Relaxed structures from a DFT study of randomly placed C atoms on N sites in HfN (Fm-3m); 2.9 per 100 lattice sites, or 6% of the N sites

They can include metastable forms, forms that only their symmetry keeps from distorting, and reference structures, such as a clean host or a free molecule. Many lattices were held, and may come from another functional. Learned potentials proposed many of the starting structures, and made any amorphous part.

A periodic cell (6 C, 104 Hf and 98 N atoms), relaxed in PBEsol with the lattice free:
208
Lattice="6.7507 -9.0022 6.7567 -11.2311 -6.7297 0.0091 4.509 -6.742 -11.2568" pbc="T T T"
N -4.469 -15.729 -8.99
Hf -4.471 -13.484 -8.998
N -2.224 -13.485 -9.005
Hf 0.021 -13.482 -9.006
N -4.488 -11.239 -8.996
Hf -2.231 -11.23 -8.986
N 0.026 -11.234 -9.002
Hf 2.272 -11.235 -9.001
N -2.223 -8.973 -9
Hf 0.022 -8.984 -9.002
N 2.265 -8.989 -9
Hf 4.512 -8.992 -9.005
Hf 2.26 -6.742 -9.011
N 4.51 -6.745 -9.009
N 0.015 -17.988 -6.765
N -2.232 -15.74 -6.757
N 2.276 -15.723 -6.769
N -4.484 -13.49 -6.75
N 0.03 -13.485 -6.761
Hf 2.274 -13.478 -6.753
N 4.517 -13.489 -6.757
N -6.72 -11.228 -6.762
C -2.229 -11.235 -6.751
N 2.272 -11.241 -6.754
N 0.021 -8.973 -6.755
N 4.512 -8.989 -6.756
N 2.259 -6.749 -6.765
Hf 4.501 -6.743 -6.759
Hf -2.228 -17.985 -6.733
Hf -4.479 -15.733 -6.739
Hf 0.02 -15.738 -6.731
Hf -2.227 -13.47 -6.743
Hf 6.764 -13.492 -6.74
Hf -4.46 -11.238 -6.736
Hf 0.004 -11.227 -6.746
Hf 4.522 -11.241 -6.748
N 6.768 -11.248 -6.749
N -4.492 -8.984 -6.743
Hf -2.236 -9 -6.74
Hf 2.27 -8.998 -6.747
Hf 0.016 -6.732 -6.748
Hf 2.257 -4.492 -6.739
N 0.02 -20.248 -4.49
Hf 2.273 -20.222 -4.5
N -2.242 -17.989 -4.491
Hf 0.033 -17.973 -4.494
C 2.278 -17.987 -4.492
Hf 4.51 -17.981 -4.503
N 6.773 -17.989 -4.491
N -4.485 -15.722 -4.489
Hf -2.217 -15.738 -4.494
C 0.017 -15.727 -4.493
Hf 2.261 -15.743 -4.501
N 4.535 -15.729 -4.492
Hf 6.78 -15.743 -4.498
N 9.024 -15.745 -4.498
Hf -4.478 -13.479 -4.504
N -2.233 -13.485 -4.481
Hf 0.021 -13.494 -4.506
N 2.274 -13.472 -4.505
Hf 4.518 -13.484 -4.506
N 6.762 -13.494 -4.496
Hf 9.006 -13.501 -4.501
Hf -6.746 -11.228 -4.504
N -4.48 -11.236 -4.481
Hf -2.223 -11.23 -4.512
N 0.032 -11.23 -4.485
Hf 2.271 -11.233 -4.508
N 4.503 -11.24 -4.495
Hf 6.743 -11.243 -4.499
N -6.72 -8.972 -4.488
Hf -4.475 -8.992 -4.492
N -2.231 -8.974 -4.484
Hf 0.012 -8.985 -4.503
N 2.252 -8.991 -4.494
Hf 4.498 -8.999 -4.508
N 4.512 -6.754 -4.508
N -4.492 -6.746 -4.485
Hf -2.245 -6.729 -4.503
N 0.001 -6.744 -4.495
Hf 2.257 -6.73 -4.511
Hf 0.024 -4.492 -4.504
C 2.255 -4.493 -4.5
Hf 2.273 -17.989 -2.258
Hf 0.02 -15.734 -2.257
N -4.475 -13.48 -2.253
N 4.522 -13.492 -2.251
Hf 6.769 -13.492 -2.253
N 2.259 -11.23 -2.258
N 0.012 -8.986 -2.251
N 4.503 -9 -2.257
N -2.242 -6.738 -2.251
Hf 2.254 -4.496 -2.263
Hf 0.019 -20.235 -2.249
Hf -2.232 -17.979 -2.248
N 0.017 -17.988 -2.223
Hf -4.483 -15.726 -2.242
N -2.236 -15.73 -2.233
N 2.276 -15.738 -2.236
Hf 4.521 -15.731 -2.245
N 6.764 -15.74 -2.245
Hf -2.23 -13.482 -2.235
N 0.01 -13.478 -2.247
Hf 2.264 -13.483 -2.232
N 9.011 -13.497 -2.249
N -6.719 -11.219 -2.245
Hf -4.473 -11.233 -2.237
N -2.231 -11.236 -2.244
Hf 0.012 -11.23 -2.238
Hf 4.51 -11.249 -2.245
N 6.755 -11.243 -2.245
N -8.981 -8.974 -2.235
Hf -6.734 -8.974 -2.243
N -4.487 -8.984 -2.25
Hf -2.236 -8.986 -2.238
Hf 2.259 -8.99 -2.246
N -6.734 -6.729 -2.243
Hf -4.487 -6.735 -2.238
Hf -0.001 -6.741 -2.247
N 2.246 -6.748 -2.25
Hf 4.503 -6.745 -2.236
Hf -2.249 -4.492 -2.242
N -0.003 -4.494 -2.243
Hf 0.005 -2.246 -2.25
N -2.225 -17.966 -0.001
Hf 0.017 -17.988 0.024
N -4.475 -15.736 0.007
Hf -2.23 -15.722 0.018
N 0.013 -15.745 0.014
Hf 2.266 -15.721 0.018
N 4.522 -15.742 0.002
Hf -4.499 -13.481 0.009
N -2.232 -13.479 0.005
Hf 0.033 -13.486 0.013
C 2.265 -13.489 0.005
Hf 4.493 -13.49 0.01
N 6.752 -13.493 -0.007
Hf 2.262 -11.255 0.006
Hf 6.761 -11.252 0.007
Hf -6.731 -11.241 0.017
N -4.479 -11.223 0.002
Hf -2.236 -11.237 0.007
N 0.008 -11.229 0.004
N 4.518 -11.238 0.004
Hf -8.977 -8.983 0.017
N -6.734 -8.976 0.006
Hf -4.487 -8.977 -0.001
N -2.24 -8.991 0.002
Hf 0.005 -8.979 0.003
N 2.247 -8.989 0.002
Hf 4.502 -8.979 0.004
N -8.982 -6.74 0.008
Hf -6.739 -6.732 0.001
N -4.499 -6.73 0.007
Hf -2.249 -6.739 0.004
N 0.002 -6.739 0.002
Hf 2.267 -6.737 0.009
C 4.496 -6.745 -0.001
N -6.73 -4.487 0.002
Hf -4.484 -4.488 0.007
N -2.242 -4.492 0.006
Hf 0 -4.498 0.008
N 2.244 -4.491 0.007
N 0.013 -2.261 0
Hf -2.237 -2.247 0.001
Hf 0.003 -0.018 -0.001
Hf -2.236 -13.475 2.248
Hf 2.253 -13.487 2.245
Hf -4.483 -11.233 2.244
Hf 0.012 -11.236 2.247
Hf -2.24 -8.989 2.241
Hf 4.505 -6.75 2.238
Hf -2.228 -17.989 2.26
Hf -4.478 -15.724 2.258
N -2.232 -15.721 2.267
Hf 0.015 -15.727 2.266
N -4.475 -13.477 2.274
N 0.001 -13.482 2.267
N 4.51 -13.491 2.269
Hf 4.501 -11.253 2.251
N -6.73 -11.225 2.278
N -2.237 -11.231 2.258
N 2.257 -11.232 2.269
N 6.745 -11.238 2.257
Hf -6.734 -8.984 2.252
N -4.487 -8.987 2.254
N 0.009 -8.993 2.26
Hf 2.256 -8.989 2.251
N 4.506 -9.009 2.264
N -2.246 -6.741 2.255
Hf -0.001 -6.748 2.252
N 2.246 -6.745 2.266
N 0.008 -4.499 2.259
Hf 2.252 -4.5 2.258
N -4.48 -15.733 4.51
Hf -2.231 -15.732 4.514
Hf -4.482 -13.49 4.523
N -2.235 -13.488 4.495
Hf 0.012 -13.487 4.513
N 2.257 -13.488 4.515
Hf -2.238 -11.238 4.525
N 0.02 -11.239 4.496
Hf 2.267 -11.241 4.519
N 4.511 -11.248 4.502
Hf 0.017 -8.992 4.513
N 2.258 -8.998 4.502
Hf 4.503 -9.001 4.514
N 4.504 -6.756 4.506

A periodic cell (6 C, 104 Hf and 98 N atoms), relaxed in PBEsol with the lattice free:
208
Lattice="-11.2288 0.0001 -6.7222 -4.514 9.0036 9.0004 4.5137 9.0033 -9.0002" pbc="T T T"
N -6.719 8.989 -13.478
Hf -4.454 9.008 -13.472
N -6.722 6.766 -11.232
Hf -4.476 6.751 -11.221
N -8.974 8.99 -11.212
Hf -6.731 9.015 -11.236
N -4.485 8.999 -11.219
Hf -2.225 9.011 -11.245
N 0.028 9.001 -11.227
N -6.714 11.26 -11.227
Hf -4.469 11.25 -11.238
Hf -8.966 4.511 -8.976
C -6.729 4.502 -8.978
Hf -6.729 6.735 -8.977
Hf -2.226 6.75 -8.972
N -8.986 6.765 -8.977
N -4.472 6.764 -8.978
Hf -8.977 9.004 -8.966
N -6.73 9.003 -8.989
Hf -4.481 9.013 -8.975
N -2.233 8.998 -8.976
Hf 0.016 9.005 -8.984
N 2.262 8.993 -9.009
N -8.984 11.25 -8.975
Hf -6.73 11.257 -8.964
N -4.479 11.261 -8.991
Hf -2.232 11.252 -8.976
Hf -8.976 13.519 -8.976
N -6.719 13.507 -8.999
C 2.265 11.256 -6.752
N -11.219 2.25 -6.737
Hf -8.973 2.256 -6.728
N -6.73 2.251 -6.73
N -8.988 4.5 -6.719
Hf -6.732 4.498 -6.743
N -4.477 4.497 -6.723
Hf -2.23 4.502 -6.728
Hf -8.98 6.746 -6.729
Hf -4.486 6.744 -6.733
Hf 0.013 6.742 -6.744
N 2.258 6.747 -6.748
N -6.733 6.755 -6.718
N -2.239 6.758 -6.734
N -8.989 8.994 -6.724
Hf -6.732 9.018 -6.73
N -4.48 8.994 -6.73
Hf -2.237 9.009 -6.727
N 0 8.993 -6.741
Hf 2.252 9.016 -6.75
Hf -8.97 11.249 -6.721
C -6.738 11.251 -6.733
Hf -4.502 11.253 -6.732
N -2.237 11.255 -6.736
Hf 0.031 11.253 -6.743
N -8.999 13.505 -6.725
Hf -6.734 13.493 -6.72
N -4.471 13.515 -6.742
Hf -2.227 13.503 -6.735
Hf -8.978 15.764 -6.739
N -6.722 15.763 -6.743
Hf -11.248 2.249 -4.485
Hf -6.729 2.245 -4.475
N -8.984 2.261 -4.485
N -4.475 2.261 -4.491
N -11.223 4.509 -4.487
Hf -8.976 4.508 -4.471
N -6.732 4.505 -4.476
Hf -4.488 4.51 -4.479
N -2.245 4.498 -4.49
Hf 0.001 4.503 -4.493
Hf -6.736 6.745 -4.476
Hf 2.257 6.743 -4.5
Hf -11.233 6.761 -4.484
N -8.984 6.75 -4.479
N -4.492 6.754 -4.486
Hf -2.242 6.751 -4.493
N 0.009 6.756 -4.494
N -11.232 9.011 -4.479
Hf -8.985 8.995 -4.478
N -6.737 8.986 -4.472
Hf -4.489 8.998 -4.488
N -2.241 9.005 -4.484
Hf 0.009 9.008 -4.497
N -9 11.247 -4.466
N -4.476 11.245 -4.476
Hf 2.257 11.247 -4.519
Hf -11.245 11.258 -4.484
Hf -6.737 11.257 -4.49
Hf -2.235 11.255 -4.495
N 0.007 11.258 -4.485
N -11.243 13.505 -4.484
Hf -8.974 13.502 -4.477
C -6.739 13.507 -4.473
Hf -4.5 13.501 -4.487
N -2.23 13.507 -4.49
Hf 0.019 13.504 -4.497
Hf -11.246 15.747 -4.477
N -9.005 15.756 -4.469
Hf -6.736 15.758 -4.479
N -4.473 15.753 -4.489
N -2.246 2.249 -2.252
Hf -0.002 2.259 -2.256
Hf -2.25 4.501 -2.253
N 0.008 8.999 -2.252
N -2.248 11.257 -2.251
N 0.001 13.496 -2.254
Hf -4.49 2.247 -2.246
N -6.737 2.262 -2.219
N -13.477 4.502 -2.226
Hf -11.236 4.5 -2.246
N -8.991 4.499 -2.23
Hf -6.741 4.506 -2.225
N -4.497 4.498 -2.234
N -0.002 4.503 -2.248
N -11.229 6.746 -2.238
Hf -13.486 6.762 -2.214
Hf -8.981 6.755 -2.229
N -6.736 6.752 -2.235
Hf -4.491 6.753 -2.235
N -2.249 6.751 -2.249
Hf -0.005 6.751 -2.245
Hf -11.236 8.995 -2.235
N -8.991 9.008 -2.234
Hf -6.741 8.996 -2.223
N -4.494 9.006 -2.242
Hf -2.243 9.006 -2.242
N -11.236 11.244 -2.24
N -6.742 11.243 -2.216
Hf 0 11.247 -2.238
Hf -13.486 11.264 -2.218
Hf -8.989 11.257 -2.221
Hf -4.493 11.256 -2.231
Hf -11.243 13.506 -2.215
N -8.989 13.507 -2.23
Hf -6.736 13.497 -2.241
N -4.488 13.506 -2.232
Hf -2.246 13.505 -2.246
N -6.75 15.754 -2.213
Hf -4.501 15.756 -2.24
N -2.255 15.758 -2.244
Hf 0.017 15.757 -2.249
Hf -0.006 0.001 0
Hf -2.25 2.248 0.012
N -4.504 2.251 0
Hf -8.987 4.502 0.012
N -6.741 4.5 0.022
Hf -4.496 4.501 0.008
N -2.251 4.511 -0.008
Hf -0.007 4.5 -0.004
C -13.488 6.75 0.025
N -8.987 6.747 0.021
N -4.488 6.749 0.009
Hf -11.254 6.752 0.01
Hf -6.736 6.754 0.014
Hf -2.247 6.761 -0.008
N 0.002 6.752 -0.003
Hf -13.488 8.987 0.017
N -11.231 9.006 0.015
Hf -8.987 8.993 0.01
N -6.744 9.01 0.019
Hf -4.497 8.999 0.007
N -2.252 9.007 0.003
Hf -0.008 9.004 -0.004
N -8.986 11.243 0.022
N -13.5 11.255 0.029
Hf -11.242 11.274 0.014
Hf -6.74 11.257 0.028
N -4.503 11.254 0.01
Hf -2.259 11.256 0
N -0.007 11.258 0.001
Hf -9.006 13.507 0.021
N -6.739 13.505 0.024
Hf -4.491 13.507 0.014
N -2.249 13.501 0
Hf -0.012 13.506 -0.009
Hf -2.259 15.748 0.004
N -4.501 15.758 0.006
N -0.006 15.756 0.005
Hf -2.254 4.488 2.247
N -2.251 6.758 2.238
Hf -2.251 9.008 2.245
Hf -2.264 13.499 2.244
N -4.502 4.511 2.256
N -6.746 6.746 2.263
Hf -8.992 6.762 2.266
Hf -4.497 6.762 2.251
N -13.502 9.015 2.273
Hf -11.246 9.01 2.284
N -8.991 9.006 2.257
Hf -6.74 9 2.263
N -4.494 9.008 2.258
Hf -8.999 11.253 2.266
N -6.751 11.254 2.264
Hf -4.499 11.256 2.255
N -2.256 11.253 2.255
N -4.505 13.502 2.261
N -4.506 6.749 4.493
Hf -6.746 6.754 4.509
C -11.249 9.008 4.516
Hf -9.013 9.005 4.516
N -6.744 9.003 4.506
Hf -4.495 9 4.507
N -2.249 9.019 4.487
Hf -6.747 11.254 4.502
N -4.501 11.252 4.501
N -2.268 13.505 4.49
Hf -6.758 9.003 6.745
N -4.512 9.016 6.755

A periodic cell (6 C, 104 Hf and 98 N atoms), relaxed in PBEsol with the lattice free:
208
Lattice="0.0003 -8.9874 8.9877 -4.5109 9.0162 9.0163 -13.4729 -2.2389 -2.2393" pbc="T T T"
Hf -13.472 -2.241 -2.23
N -13.478 -2.232 0.017
Hf -11.23 -2.238 0.007
N -8.979 -2.245 0.006
Hf -13.468 0.018 0.022
Hf -8.982 0.002 0.005
N -6.734 -0.004 0.004
N -2.247 0.008 0.014
N -8.975 -4.49 2.248
N -6.748 -2.25 2.233
N -4.492 0.008 2.235
Hf -13.468 -6.723 2.271
N -13.469 -4.468 2.252
Hf -11.217 -4.484 2.256
Hf -13.461 -2.225 2.264
N -11.228 -2.236 2.258
Hf -8.994 -2.24 2.255
Hf -4.491 -2.248 2.262
N -2.234 -2.234 2.254
N -13.475 0.021 2.269
Hf -11.222 0.015 2.26
N -8.975 0.009 2.256
Hf -6.739 -0.006 2.253
Hf -2.246 0.008 2.262
N -6.752 2.238 2.259
Hf -13.471 2.266 2.277
N -11.229 2.267 2.266
Hf -8.994 2.253 2.261
Hf -4.499 2.259 2.271
Hf -13.473 -8.965 4.503
C -13.473 -6.728 4.507
Hf -11.241 -6.729 4.504
N -8.976 -6.735 4.499
Hf -13.469 -4.489 4.509
N -11.22 -4.472 4.507
Hf -8.983 -4.487 4.494
N -6.744 -4.501 4.489
Hf -4.499 -4.482 4.496
N -2.247 -4.49 4.489
N -13.491 -2.22 4.512
Hf -11.248 -2.226 4.507
N -8.995 -2.239 4.502
Hf -6.726 -2.245 4.486
C -4.494 -2.243 4.499
Hf -2.263 -2.237 4.503
N -15.718 0.025 4.527
Hf -13.473 0.031 4.513
N -11.24 0.018 4.511
Hf -9.006 0.015 4.507
N -6.765 0.003 4.496
Hf -4.497 0.01 4.505
N -2.23 0.014 4.51
Hf -15.733 2.273 4.522
N -13.496 2.276 4.524
Hf -11.251 2.264 4.512
N -8.996 2.262 4.508
Hf -6.729 2.251 4.509
C -4.499 2.263 4.508
Hf -2.269 2.265 4.506
N -15.739 4.521 4.521
Hf -13.486 4.521 4.519
N -11.236 4.516 4.515
Hf -8.998 4.505 4.52
N -6.76 4.5 4.532
Hf -4.509 4.5 4.516
N -8.987 -8.98 6.744
Hf -13.468 -6.726 6.744
Hf -8.973 -6.731 6.749
N -6.733 -6.742 6.736
Hf -4.5 -6.74 6.734
N -2.259 -6.738 6.749
N -9.003 -4.482 6.743
N -4.493 -4.498 6.745
Hf -8.993 -2.233 6.747
N -6.757 -2.225 6.74
Hf -4.508 -2.243 6.732
Hf -6.746 0.019 6.741
Hf -4.503 2.269 6.747
N -13.473 -8.982 6.763
Hf -11.227 -8.979 6.751
N -11.213 -6.728 6.762
N -13.481 -4.467 6.767
Hf -11.242 -4.478 6.757
Hf -6.753 -4.484 6.756
Hf -2.227 -4.478 6.75
Hf -13.481 -2.218 6.762
N -11.234 -2.23 6.758
N -2.255 -2.226 6.761
Hf -15.737 0.027 6.777
N -13.491 0.027 6.761
Hf -11.24 0.02 6.762
N -8.989 0.014 6.754
N -4.5 0.009 6.773
Hf -2.253 0.018 6.754
N -15.731 2.278 6.768
Hf -13.485 2.27 6.767
N -11.245 2.27 6.761
Hf -9.006 2.264 6.759
N -6.76 2.262 6.764
Hf -15.738 4.528 6.775
N -13.492 4.521 6.768
Hf -11.244 4.52 6.768
N -8.995 4.517 6.759
Hf -6.749 4.509 6.779
N -4.506 4.521 6.763
N -11.24 6.764 6.764
N -6.755 6.753 6.781
Hf -4.509 6.763 6.773
N -11.224 -8.973 9
Hf -4.491 -8.989 8.983
N -13.478 -6.72 9.013
Hf -11.245 -6.725 9.01
N -8.995 -6.738 8.999
Hf -6.737 -6.725 8.991
N -4.481 -6.74 8.986
Hf -2.24 -6.733 8.996
Hf -13.48 -4.472 9.016
N -11.234 -4.476 9.004
Hf -8.973 -4.479 9.002
C -6.744 -4.486 8.993
Hf -4.517 -4.483 8.996
N -2.254 -4.484 9.007
Hf -15.715 -2.219 9.014
N -13.486 -2.224 9.013
Hf -11.258 -2.227 9.008
N -9.01 -2.221 8.994
Hf -6.744 -2.24 9.013
N -4.479 -2.223 9.003
Hf -2.24 -2.234 9.008
N -15.738 0.031 9.021
Hf -13.486 0.028 9.013
N -11.234 0.02 9.012
Hf -8.993 0.027 8.998
N -6.75 0.037 8.984
Hf -4.508 0.026 9.01
N -2.264 0.013 9.003
Hf -15.738 2.281 9.012
N -13.492 2.276 9.018
Hf -11.242 2.271 9.012
N -8.991 2.271 9.011
Hf -6.748 2.281 9.011
N -4.507 2.268 9.015
Hf -17.972 4.534 9.022
N -15.733 4.529 9.026
Hf -13.492 4.524 9.017
N -11.246 4.517 9.01
Hf -9.001 4.518 9.004
N -6.752 4.528 9.02
Hf -4.505 4.519 9.011
Hf -11.242 6.763 9.009
N -8.998 6.77 9.01
Hf -6.754 6.772 9.025
N -4.513 6.766 9.014
N -2.243 -6.729 11.238
Hf -6.745 -4.473 11.239
N -4.477 -4.475 11.248
N -9.014 0.026 11.248
N -15.725 -6.704 11.26
Hf -15.718 -4.459 11.259
N -13.487 -4.47 11.261
Hf -11.253 -4.472 11.252
N -9.009 -4.485 11.261
Hf -2.235 -4.48 11.254
N -15.735 -2.213 11.267
Hf -13.486 -2.219 11.262
N -11.238 -2.225 11.256
Hf -8.979 -2.228 11.254
C -6.748 -2.229 11.254
Hf -4.518 -2.226 11.262
N -2.259 -2.231 11.252
Hf -15.726 0.032 11.266
N -13.493 0.029 11.265
Hf -11.258 0.023 11.256
Hf -6.749 0.016 11.263
N -4.485 0.032 11.254
N -15.728 2.282 11.26
Hf -13.483 2.278 11.266
N -11.239 2.272 11.26
Hf -9 2.272 11.26
N -6.753 2.293 11.256
Hf -4.508 2.279 11.263
Hf -11.247 4.524 11.254
N -8.996 4.514 11.257
Hf -6.752 4.538 11.256
N -4.511 4.523 11.261
Hf -15.728 -2.22 13.517
N -13.497 -2.215 13.509
Hf -11.26 -2.221 13.507
N -9.013 -2.242 13.505
Hf -6.747 -2.214 13.495
N -4.484 -2.226 13.517
N -15.734 0.028 13.517
Hf -13.492 0.032 13.514
N -11.247 0.027 13.507
Hf -8.985 0.016 13.509
C -6.754 0.029 13.512
Hf -4.522 0.027 13.506
Hf -11.244 2.271 13.505
N -9.003 2.272 13.504
Hf -6.755 2.264 13.511
N -4.5 2.282 13.506
Hf -8.999 -2.222 15.749
N -15.738 -2.21 15.762
Hf -13.489 -2.215 15.758
Hf -11.257 0.021 15.759
N -9.007 0.029 15.76
Hf -6.749 0.021 15.752
N -4.498 0.022 15.763
